Relaxed surfaces of WN4Si2 (P63/mmc)

Miller indices refer to the conventional cell with roughly a = 2.9 Å, c = 20.2 Å. A slab's termination, or an adsorbate's site, needn't be the most stable one. Unless it was free, the lattice is the bulk crystal's, which may come from another functional.

A (0001) slab (8 N, 4 Si and 2 W atoms), relaxed in r2SCAN:
14
Lattice="2.8886 0 0 -1.4443 2.5016 0 0 0 31.9322" pbc="T T F"
N 1.444 0.834 7.369
Si 0 1.668 7.875
N 0 1.668 9.621
W 1.444 0.834 10.883
N 0 1.668 12.145
Si 0 1.668 13.892
N 1.444 0.834 14.396
N 0 1.668 17.537
Si 1.444 0.834 18.041
N 1.444 0.834 19.787
W 0 1.668 21.049
N 1.444 0.834 22.311
Si 1.444 0.834 24.057
N 0 1.668 24.563
